Relaxed point defects in ZrSi2O6 (C2/c)

Each is one defect in a periodic cell, named by the atoms that it adds and removes. Nearby atoms may have rearranged, and its site needn't be the most stable one. Unless it was free, the lattice is the bulk crystal's, which may come from another functional.

One interstitial Mg atom (MgO48Si16Zr8, charge +2), loosely relaxed in r2SCAN:
73
Lattice="-9.9006 0 0.0098 -1.7624 9.2017 5.076 1.7624 9.2017 -5.076" pbc="T T T"
O -4.787 9.197 -4.854
O -7.257 8.37 -4.309
Si -1.588 8.402 -3.875
Si -5.667 8.404 -3.754
Zr 1.324 10.304 -3.822
O -5.145 6.893 -3.616
O -0.182 11.531 -3.582
O 0.005 8.358 -3.326
O -2.46 9.197 -2.77
O -0.615 4.682 -2.331
O -5.628 9.147 -2.328
O -0.619 13.807 -2.302
O -3.111 5.183 -1.814
O -8.093 9.779 -1.82
O -3.083 14.448 -1.798
O -8.109 6.824 -1.693
O -2.992 11.477 -1.507
Si -7.426 14.543 -1.375
Zr -4.494 3.513 -1.253
Si -7.459 5.358 -1.345
Si -2.5 9.955 -1.347
Zr -4.528 12.716 -1.311
Si -1.59 5.348 -1.196
Zr 0.353 8.187 -1.166
Si -6.541 9.929 -1.236
Si -1.555 14.554 -1.22
O -6.023 2.272 -1.051
O -6.022 11.451 -1.129
O -1.097 6.877 -1.011
O -0.912 16.019 -0.852
O -5.93 5.249 -0.77
O -5.904 14.391 -0.755
O -0.955 9.842 -0.731
O -8.391 4.587 -0.275
O -3.446 9.208 -0.262
O -8.395 13.858 -0.25
O -1.505 4.582 0.222
O -6.477 9.24 0.222
O -1.501 13.963 0.324
O -3.992 4.014 0.737
O -3.991 13.195 0.7
O -8.942 8.628 0.762
O -8.829 2.324 1.022
O -3.875 6.96 1.086
O -8.856 11.605 1.077
O -3.876 16.094 1.061
Si -8.321 3.858 1.178
Si -3.397 8.495 1.183
Si -8.298 13.103 1.175
Si -2.452 3.862 1.327
Zr -5.388 5.699 1.253
Si -7.385 8.493 1.337
Zr -0.443 10.347 1.264
Si -2.486 13.096 1.335
Zr -5.394 14.847 1.254
Mg -0.456 15.77 1.26
O -6.902 6.958 1.423
O -1.94 11.596 1.46
O -6.783 4.014 1.772
O -1.841 8.626 1.763
O -6.795 13.198 1.814
O -9.278 13.996 2.175
O -9.269 4.588 2.277
O -4.309 9.231 2.303
O -7.336 9.196 2.787
O -9.824 9.835 3.262
O -9.69 6.869 3.526
O -4.76 11.448 3.645
Zr -11.136 8.182 3.69
Si -4.242 9.926 3.757
Si -8.277 9.951 3.871
O -2.69 9.777 4.34
O -5.154 9.148 4.853

One interstitial Mg atom (MgO48Si16Zr8, atomic moments summing to 1.5 μB), loosely relaxed in r2SCAN:
73
Lattice="-9.9006 0 0.0098 -1.7624 9.2017 5.076 1.7624 9.2017 -5.076" pbc="T T T"
O -4.741 9.19 -4.784
O -7.248 8.392 -4.243
Si -1.574 8.4 -3.891
Zr -8.576 10.258 -3.801
Si -5.666 8.41 -3.712
O -5.13 6.898 -3.559
O -0.164 11.53 -3.597
O 0.007 8.384 -3.355
O -2.493 9.196 -2.824
O -0.627 4.635 -2.332
O -5.632 9.156 -2.282
O -0.614 13.809 -2.306
O -3.108 5.178 -1.81
O -8.093 9.808 -1.78
O -3.064 14.435 -1.784
O -8.089 6.828 -1.709
O -3.078 11.479 -1.606
Si -2.528 9.98 -1.405
Zr -4.482 3.516 -1.26
Si -7.473 5.372 -1.346
Zr -4.544 12.724 -1.279
Si -7.44 14.556 -1.345
Si -1.572 5.343 -1.207
Si -6.552 9.92 -1.18
Si -1.531 14.525 -1.169
Zr 0.301 8.274 -1.072
O -6.027 11.442 -1.061
O -1.116 6.867 -1.03
O -5.955 2.274 -0.938
O -1.012 9.976 -0.825
O -5.943 5.231 -0.748
O -5.909 14.39 -0.731
O -0.896 15.963 -0.747
O -3.496 9.232 -0.326
O -8.397 4.609 -0.246
O -8.392 13.851 -0.225
O -1.5 4.581 0.22
O -6.481 9.212 0.27
O -1.508 13.8 0.3
O -3.975 4 0.737
O -4.004 13.165 0.725
O -8.897 8.535 0.931
O -8.853 2.332 1.048
O -3.956 6.96 0.967
O -3.886 16.094 1.043
Si -3.425 8.475 1.1
O -8.862 11.56 1.061
Si -8.341 3.862 1.196
Si -8.332 13.045 1.185
Si -2.437 3.859 1.332
Zr -5.383 5.661 1.278
Zr -0.451 10.152 1.276
Zr -5.392 14.843 1.271
Mg -10.298 15.92 1.303
Si -7.351 8.476 1.438
Si -2.48 12.988 1.357
O -2.003 11.489 1.535
O -6.83 6.955 1.556
O -1.881 8.506 1.614
O -6.806 4.003 1.796
O -6.81 13.184 1.825
O -9.284 13.957 2.196
O -9.276 4.585 2.309
O -4.293 9.204 2.272
O -7.274 9.229 2.867
O -9.77 9.943 3.375
O -9.651 6.88 3.552
Zr -11.095 8.252 3.636
O -4.766 11.429 3.607
Si -4.228 9.911 3.724
Si -8.25 9.967 3.946
O -2.687 9.796 4.325
O -5.138 9.132 4.823

One interstitial Mg atom (MgO48Si16Zr8, charge -2), loosely relaxed in r2SCAN:
73
Lattice="-9.9006 0 0.0098 -1.7624 9.2017 5.076 1.7624 9.2017 -5.076" pbc="T T T"
O -4.792 9.182 -4.852
O -7.247 8.369 -4.295
Si -1.623 8.403 -3.926
Zr -8.532 10.24 -3.792
Si -5.66 8.403 -3.737
O -5.099 6.918 -3.569
O -0.042 8.423 -3.395
O 0.003 11.553 -3.413
O -2.574 9.173 -2.862
O -5.638 9.184 -2.323
O -0.685 4.597 -2.244
O -0.55 13.831 -2.169
O -8.259 6.717 -1.904
O -8.073 9.773 -1.774
O -3.14 5.224 -1.711
O -3.066 14.4 -1.721
O -3.19 11.433 -1.63
Si -7.581 5.329 -1.427
Si -2.591 9.963 -1.443
Zr -4.542 12.8 -1.297
Si -7.462 14.533 -1.322
Si -6.534 9.934 -1.175
Si -1.565 14.596 -1.154
Zr -4.609 3.67 -1.059
Si -1.605 5.345 -1.115
Zr 0.264 8.298 -1.085
O -6.03 11.464 -1.08
O -6.091 2.296 -0.955
O -1.151 6.872 -0.963
O -6.067 5.398 -0.887
O -1.06 10.019 -0.942
O -0.95 16.085 -0.854
O -5.935 14.419 -0.716
O -3.46 9.183 -0.306
O -8.459 4.628 -0.238
O -8.406 13.845 -0.186
O -1.501 4.599 0.324
O -6.435 9.206 0.258
O -1.517 14.096 0.433
O -3.956 13.192 0.723
O -8.829 8.438 0.905
O -8.666 11.469 0.93
O -8.816 2.323 1.026
O -3.888 3.785 0.98
O -3.777 6.921 1.041
O -3.888 16.081 1.047
Zr -5.246 5.527 1.113
Si -3.366 8.463 1.145
Zr -10.187 10.159 1.057
Si -8.328 3.864 1.185
Si -8.27 12.989 1.201
Mg -0.64 15.951 1.235
Zr -5.398 14.778 1.337
Si -7.286 8.401 1.422
O -1.846 11.603 1.377
Si -2.441 13.054 1.383
Si -2.364 3.834 1.476
O -6.727 6.934 1.57
O -1.799 8.598 1.681
O -6.792 3.993 1.756
O -6.767 13.209 1.795
O -9.332 13.673 2.249
O -9.264 4.545 2.336
O -4.237 9.229 2.286
O -7.287 9.245 2.825
O -9.823 9.833 3.298
O -9.752 6.834 3.547
Zr -11.121 8.265 3.639
Si -4.253 9.987 3.732
O -4.755 11.481 3.67
Si -8.283 9.98 3.878
O -2.697 9.803 4.351
O -5.166 9.127 4.791

One interstitial Mg atom (MgO48Si16Zr8, charge -4), relaxed in r2SCAN:
73
Lattice="-9.9006 0 0.0098 -1.7624 9.2017 5.076 1.7624 9.2017 -5.076" pbc="T T T"
O -4.665 9.148 -4.749
O -7.21 8.427 -4.177
Si -1.601 8.356 -3.948
Si -5.634 8.406 -3.674
Zr 1.142 10.14 -3.656
O -5.171 6.866 -3.576
O -0.267 11.58 -3.633
O -0.023 8.119 -3.528
O -2.339 9.168 -2.751
O -0.629 4.727 -2.376
O -0.574 13.849 -2.333
O -5.497 9.128 -2.24
O -3.098 5.246 -1.851
O -8.074 6.908 -1.709
O -7.894 9.866 -1.711
O -2.935 11.505 -1.663
O -2.947 14.658 -1.683
Zr -4.372 12.917 -1.498
Si -7.505 5.424 -1.375
Si -7.431 14.6 -1.432
Zr 0.373 8.499 -1.338
Si -2.48 10.003 -1.349
Zr -4.48 3.636 -1.249
Si -1.566 5.469 -1.243
O -1.115 6.971 -1.1
Si -6.371 9.991 -1.139
Si -1.433 14.56 -1.145
O -5.853 11.477 -1.041
O -5.792 2.225 -0.865
O -5.987 5.219 -0.828
O -5.894 14.43 -0.848
O -1.001 9.934 -0.67
O -0.72 15.92 -0.678
O -8.486 4.615 -0.361
O -3.506 9.295 -0.302
O -8.346 13.841 -0.292
O -1.545 4.653 0.171
O -6.409 9.214 0.302
O -1.464 13.702 0.258
O -4.004 13.222 0.725
O -4.012 4.068 0.76
O -8.943 8.726 0.809
O -4.086 6.987 0.94
O -4.068 16.147 0.917
O -9.046 2.342 0.997
Si -8.465 3.806 1.085
Si -3.51 8.447 1.104
O -8.956 11.629 1.144
Si -8.382 13.079 1.149
Zr -5.438 14.754 1.197
Si -2.46 3.911 1.3
Si -2.504 13.029 1.344
Mg -10.163 15.948 1.282
Zr -5.567 5.57 1.401
Si -7.425 8.506 1.367
O -7.038 6.951 1.503
Zr -0.574 10.139 1.503
O -6.925 3.851 1.58
O -1.981 8.475 1.649
O -2.078 11.525 1.632
O -6.87 13.19 1.81
O -9.304 14.097 2.111
O -9.306 4.666 2.208
O -4.359 9.255 2.266
O -7.308 9.201 2.841
O -9.638 6.928 3.535
O -9.69 10.048 3.497
O -4.763 11.497 3.594
Zr -11.078 8.383 3.657
Si -4.24 9.97 3.709
Si -8.165 9.964 3.995
O -2.724 9.781 4.289
O -5.174 9.22 4.835

One interstitial Mg atom (MgO48Si16Zr8, charge -3, atomic moments summing to 0.8 μB), loosely relaxed in r2SCAN:
73
Lattice="-9.9006 0 0.0098 -1.7624 9.2017 5.076 1.7624 9.2017 -5.076" pbc="T T T"
O -4.683 9.141 -4.782
O -7.221 8.428 -4.209
Si -1.613 8.337 -3.943
Si -5.635 8.389 -3.705
Zr 1.184 10.185 -3.704
O -5.209 6.849 -3.566
O -0.25 11.571 -3.616
O -0.013 8.176 -3.488
O -2.358 9.178 -2.759
O -0.628 4.732 -2.344
O -5.508 9.128 -2.272
O -0.593 13.835 -2.317
O -3.053 5.37 -1.721
O -8.057 6.92 -1.706
O -7.907 9.876 -1.741
O -2.987 14.587 -1.725
O -2.967 11.509 -1.619
Zr -4.421 3.668 -1.363
Si -7.488 5.429 -1.383
Si -2.485 10 -1.361
Zr -4.435 12.877 -1.42
Si -7.431 14.596 -1.414
Zr 0.399 8.463 -1.288
Si -1.516 5.479 -1.173
Si -6.378 9.955 -1.162
Si -1.465 14.558 -1.157
O -0.994 6.964 -1
O -5.842 11.443 -1.038
O -5.805 2.242 -0.91
O -5.965 5.25 -0.836
O -5.911 14.389 -0.825
O -0.992 9.929 -0.693
O -0.783 15.952 -0.719
O -8.449 4.63 -0.342
O -3.496 9.285 -0.3
O -8.425 13.881 -0.315
O -1.488 4.639 0.224
O -6.418 9.192 0.277
O -1.498 13.765 0.283
O -4.016 13.192 0.743
O -4.001 4.08 0.756
O -8.94 8.704 0.807
O -4.092 7.003 0.947
O -9.002 2.352 0.988
O -9.074 11.646 1.042
O -4.04 16.117 0.95
Si -8.447 3.837 1.102
Si -3.506 8.469 1.114
Si -8.454 13.083 1.103
Si -2.463 3.906 1.305
Zr -5.501 5.585 1.332
Zr -5.476 14.704 1.328
Mg -10.207 15.929 1.27
Si -7.412 8.486 1.367
Si -2.512 13.049 1.37
O -6.995 6.932 1.473
Zr -0.582 10.171 1.457
O -6.907 3.909 1.647
O -2.068 11.539 1.622
O -1.972 8.475 1.664
O -6.952 13.114 1.723
O -9.338 14.09 2.114
O -9.308 4.657 2.224
O -4.35 9.255 2.276
O -7.297 9.187 2.826
O -9.69 9.998 3.441
O -9.636 6.929 3.519
O -4.71 11.505 3.584
Zr -11.075 8.344 3.658
Si -4.231 9.974 3.722
Si -8.152 9.983 3.972
O -2.7 9.785 4.293
O -5.154 9.215 4.842

One interstitial Mg atom (MgO48Si16Zr8, charge -1, atomic moments summing to 2.3 μB), loosely relaxed in r2SCAN:
73
Lattice="-9.9006 0 0.0098 -1.7624 9.2017 5.076 1.7624 9.2017 -5.076" pbc="T T T"
O -4.759 9.158 -4.828
O -7.256 8.376 -4.274
Si -1.608 8.415 -3.913
Zr -8.541 10.246 -3.819
Si -5.672 8.389 -3.74
O -5.129 6.886 -3.576
O -0.064 11.532 -3.484
O -0.023 8.405 -3.381
O -2.519 9.216 -2.841
O -0.664 4.603 -2.253
O -5.627 9.146 -2.315
O -0.577 13.809 -2.196
O -8.222 6.717 -1.9
O -8.069 9.768 -1.799
O -3.081 14.418 -1.753
O -3.125 5.221 -1.743
O -3.064 11.482 -1.575
Si -7.573 5.306 -1.415
Si -2.535 9.974 -1.407
Zr -4.52 12.757 -1.288
Si -7.452 14.541 -1.31
Si -6.529 9.912 -1.193
Si -1.566 14.593 -1.169
Zr -4.552 3.63 -1.113
Si -1.593 5.342 -1.134
Zr 0.313 8.247 -1.115
O -5.994 11.431 -1.085
O -1.118 6.866 -0.987
O -5.978 2.278 -0.894
O -6.049 5.328 -0.85
O -1.01 9.934 -0.846
O -0.956 16.064 -0.85
O -5.917 14.384 -0.709
O -3.506 9.228 -0.333
O -8.455 4.639 -0.215
O -8.399 13.866 -0.166
O -6.46 9.191 0.248
O -1.502 4.601 0.304
O -1.518 14.04 0.401
O -3.964 13.185 0.729
O -3.914 3.882 0.912
O -8.876 8.508 0.895
O -8.738 11.465 0.943
O -8.828 2.328 1.035
O -3.908 6.956 0.98
Si -3.429 8.483 1.106
O -3.908 16.102 1.057
Si -8.342 3.865 1.207
Zr -5.325 5.577 1.155
Zr -10.298 10.155 1.237
Si -8.286 12.967 1.198
Mg -0.543 15.962 1.176
Zr -5.403 14.804 1.313
Si -2.383 3.84 1.444
Si -7.323 8.435 1.421
O -1.868 11.589 1.448
Si -2.446 13.061 1.381
O -6.803 6.936 1.553
O -1.873 8.568 1.594
O -6.801 3.991 1.782
O -6.773 13.174 1.813
O -4.283 9.243 2.268
O -9.327 13.667 2.263
O -9.276 4.545 2.353
O -7.283 9.245 2.831
O -9.762 9.971 3.341
O -9.687 6.857 3.552
Zr -11.09 8.282 3.591
Si -4.248 9.972 3.72
O -4.768 11.476 3.65
Si -8.241 9.981 3.923
O -2.691 9.821 4.32
O -5.15 9.14 4.802

One interstitial Mg atom (MgO48Si16Zr8, charge +1, atomic moments summing to 0.8 μB), loosely relaxed in r2SCAN:
73
Lattice="-9.9006 0 0.0098 -1.7624 9.2017 5.076 1.7624 9.2017 -5.076" pbc="T T T"
O -4.783 9.196 -4.83
O -7.267 8.36 -4.267
Si -1.579 8.402 -3.891
Zr 1.324 10.274 -3.823
Si -5.678 8.402 -3.741
O -5.135 6.896 -3.597
O -0.173 11.53 -3.595
O 0.01 8.355 -3.362
O -2.465 9.196 -2.793
O -0.623 4.694 -2.328
O -5.63 9.149 -2.314
O -0.623 13.8 -2.302
O -3.115 5.189 -1.814
O -8.091 9.793 -1.804
O -3.079 14.44 -1.798
O -8.104 6.818 -1.715
O -3.018 11.468 -1.538
Si -7.467 5.363 -1.354
Si -2.517 9.949 -1.364
Si -7.425 14.562 -1.374
Zr -4.491 3.517 -1.264
Zr -4.525 12.718 -1.302
Si -1.592 5.366 -1.195
Si -6.543 9.925 -1.217
Si -1.548 14.56 -1.21
Zr 0.34 8.221 -1.141
O -6.016 11.446 -1.107
O -5.991 2.264 -1.016
O -1.125 6.894 -1.014
O -5.936 5.242 -0.768
O -5.9 14.39 -0.754
O -0.917 16.014 -0.83
O -0.991 9.855 -0.747
O -8.388 4.586 -0.272
O -3.489 9.206 -0.296
O -8.388 13.874 -0.248
O -1.509 4.591 0.221
O -6.473 9.231 0.238
O -1.501 13.95 0.325
O -3.987 4.006 0.732
O -3.987 13.194 0.706
O -8.923 8.609 0.822
O -8.841 2.325 1.034
O -3.907 6.957 1.048
O -8.855 11.601 1.045
O -3.886 16.1 1.038
Si -3.411 8.488 1.149
Si -8.328 3.854 1.181
Si -8.308 13.088 1.165
Si -2.447 3.858 1.327
Zr -5.391 5.682 1.257
Zr -0.447 10.295 1.27
Si -2.476 13.087 1.347
Zr -5.393 14.849 1.254
Mg -0.444 15.82 1.255
Si -7.374 8.488 1.369
O -6.879 6.956 1.461
O -1.941 11.597 1.493
O -1.864 8.604 1.693
O -6.79 4.003 1.778
O -6.797 13.196 1.808
O -9.276 13.977 2.176
O -9.266 4.595 2.281
O -4.314 9.224 2.283
O -7.294 9.198 2.818
O -9.784 9.859 3.279
O -9.658 6.887 3.529
O -4.762 11.447 3.619
Zr -11.12 8.219 3.66
Si -4.238 9.925 3.735
Si -8.257 9.946 3.891
O -2.69 9.793 4.321
O -5.151 9.157 4.838
